Relaxed structures: R3m InGaZnO4(11-20) on R-3 ZnPdF6(01-12)

2 cells of InGaZnO4(11-20) on 4 of ZnPdF6(01-12), with [2-201] along [2-1-10]; the film is strained by +3.6% and +2.1% in the plane and −2.5% along its normal. The learned potential PET-MAD placed the film on the substrate, for up to three pairs of terminations. DFT then relaxed up to 6 Å on each side of the interface, with the rest of the substrate held and the rest of the film rigid, and the same atoms of each slab alone.

The strained slab of R3m InGaZnO4(11-20) alone (22 Ga, 22 In, 88 O and 22 Zn atoms), relaxed in r2SCAN+rVV10:
154
Lattice="-9.7287 0 0 -4.8644 -10.6932 0 0 0 30.24" pbc="T T F"
O -9.509 -6.662 6.997
O -7.077 -1.315 6.997
O -5.642 -10.589 7.079
O -11.792 -7.926 7.115
O -6.587 -5.449 7.098
O -3.21 -5.243 7.079
O -9.359 -2.58 7.116
O -4.155 -0.102 7.098
In -9.588 -8.764 7.237
In -7.156 -3.418 7.237
Ga -11.317 -6.132 7.265
Ga -8.885 -0.786 7.265
Zn -4.853 -6.165 7.378
Zn -2.42 -0.818 7.379
Zn -5.916 -9.251 8.595
O -7.811 -8.446 8.576
O -4.611 -7.719 8.575
In -8.009 -6.262 8.576
Zn -3.484 -3.905 8.595
O -5.379 -3.099 8.576
O -2.179 -2.373 8.575
In -5.577 -0.915 8.576
O -13.298 -10.326 8.742
Ga -12.518 -8.607 8.67
O -10.866 -4.98 8.742
Ga -10.085 -3.261 8.67
O -10.707 -9.484 8.894
O -8.275 -4.138 8.894
O -5.828 -10.423 10.258
In -9.159 -8.999 10.307
O -12.134 -7.621 10.286
O -9.428 -6.787 10.269
Zn -4.709 -6.601 10.314
Ga -11.237 -5.93 10.315
O -6.566 -5.87 10.276
O -3.396 -5.077 10.258
In -6.726 -3.653 10.307
O -9.702 -2.275 10.286
O -6.996 -1.44 10.269
Zn -2.277 -1.254 10.314
Ga -8.805 -0.584 10.315
O -4.134 -0.524 10.276
O -13.263 -10.332 11.892
O -10.635 -9.421 11.892
Zn -5.932 -9.282 11.893
Ga -12.454 -8.587 11.892
O -7.798 -8.524 11.892
O -4.58 -7.8 11.893
In -8.002 -6.307 11.892
O -10.831 -4.985 11.892
O -8.203 -4.074 11.892
Zn -3.5 -3.935 11.893
Ga -10.022 -3.24 11.892
O -5.366 -3.177 11.892
O -2.147 -2.453 11.893
In -5.57 -0.961 11.892
O -5.796 -10.473 13.507
In -9.218 -8.981 13.506
O -12.047 -7.659 13.506
O -9.419 -6.748 13.506
Zn -4.716 -6.609 13.507
Ga -11.238 -5.913 13.506
O -6.582 -5.85 13.506
O -3.364 -5.127 13.507
In -6.786 -3.634 13.506
O -9.615 -2.312 13.506
O -6.987 -1.401 13.506
Zn -2.284 -1.262 13.507
Ga -8.806 -0.567 13.506
O -4.15 -0.504 13.506
O -13.263 -10.332 15.12
O -10.635 -9.421 15.12
Zn -5.932 -9.282 15.121
Ga -12.454 -8.587 15.12
O -7.798 -8.524 15.12
O -4.58 -7.8 15.121
In -8.002 -6.307 15.12
O -10.831 -4.985 15.12
O -8.203 -4.074 15.12
Zn -3.5 -3.935 15.121
Ga -10.022 -3.24 15.12
O -5.366 -3.177 15.12
O -2.147 -2.453 15.121
In -5.57 -0.961 15.12
O -5.796 -10.473 16.735
In -9.218 -8.981 16.734
O -12.047 -7.659 16.734
O -9.419 -6.748 16.735
Zn -4.716 -6.609 16.735
Ga -11.238 -5.913 16.734
O -6.582 -5.85 16.734
O -3.364 -5.127 16.735
In -6.786 -3.634 16.734
O -9.615 -2.312 16.734
O -6.987 -1.401 16.735
Zn -2.284 -1.262 16.735
Ga -8.806 -0.567 16.734
O -4.15 -0.504 16.734
O -13.263 -10.332 18.348
O -10.635 -9.421 18.349
Zn -5.932 -9.282 18.349
Ga -12.454 -8.587 18.348
O -7.798 -8.524 18.348
O -4.58 -7.8 18.349
In -8.002 -6.307 18.348
O -10.831 -4.985 18.348
O -8.203 -4.074 18.349
Zn -3.5 -3.935 18.349
Ga -10.022 -3.24 18.348
O -5.366 -3.177 18.348
O -2.147 -2.453 18.349
In -5.57 -0.961 18.348
In -9.16 -8.999 19.935
Zn -4.7 -6.601 19.928
Ga -11.239 -5.93 19.927
In -6.728 -3.653 19.935
Zn -2.267 -1.255 19.928
Ga -8.807 -0.583 19.927
O -5.828 -10.417 19.985
O -12.135 -7.621 19.955
O -9.429 -6.786 19.97
O -6.561 -5.868 19.962
O -3.396 -5.071 19.985
O -9.703 -2.275 19.955
O -6.997 -1.439 19.97
O -4.129 -0.522 19.962
O -10.711 -9.487 21.343
O -8.279 -4.141 21.343
O -13.299 -10.327 21.5
O -10.867 -4.98 21.5
Ga -12.519 -8.607 21.574
Ga -10.087 -3.26 21.574
Zn -5.907 -9.253 21.651
O -7.806 -8.443 21.659
O -4.609 -7.712 21.673
In -8.008 -6.26 21.669
Zn -3.475 -3.906 21.651
O -5.374 -3.096 21.659
O -2.177 -2.366 21.673
In -5.575 -0.914 21.669
Zn -4.849 -6.161 22.875
Zn -2.416 -0.815 22.875
In -9.592 -8.76 23.007
Ga -11.315 -6.131 22.982
In -7.16 -3.413 23.007
Ga -8.883 -0.784 22.982
O -11.783 -7.933 23.131
O -6.585 -5.448 23.146
O -9.351 -2.587 23.131
O -4.153 -0.102 23.146
O -5.639 -10.585 23.171
O -3.207 -5.239 23.171
O -9.504 -6.66 23.255
O -7.072 -1.313 23.255
